Relaxed structures from a DFT study of the gas-phase abstraction MoOF4 + SiH3 → MoOF3 + SiH3F

They can include metastable forms and fragments. Learned potentials proposed many of the starting structures.

The products' complex (4 F, 3 H, 1 Mo, 1 O and 1 Si atoms, doublet), relaxed in ωB97X-D3(BJ):
10
pbc="F F F"
Mo -1.034 -0.895 -0.839
F -0.259 0.177 0.973
F 0.724 -0.423 -1.35
F -1.375 -2.223 0.427
F -1.228 -2.075 -2.262
O -2.208 0.216 -1.124
Si 1.109 1.128 1.015
H 0.989 2.089 -0.094
H 1.017 1.782 2.336
H 2.266 0.224 0.919

The reactants' complex (4 F, 3 H, 1 Mo, 1 O and 1 Si atoms, doublet), relaxed in ωB97X-D3(BJ):
10
pbc="F F F"
Mo -0.012 -0.977 0.986
F -0.784 0.431 1.888
F 0.751 -1.77 -0.495
F 1.607 -0.14 1.26
F -1.639 -1.197 0.148
O -0.002 -2.177 2.099
Si 0.014 1.254 -1.255
H 1.449 1.449 -1.576
H -0.758 0.662 -2.373
H -0.624 2.465 -0.683
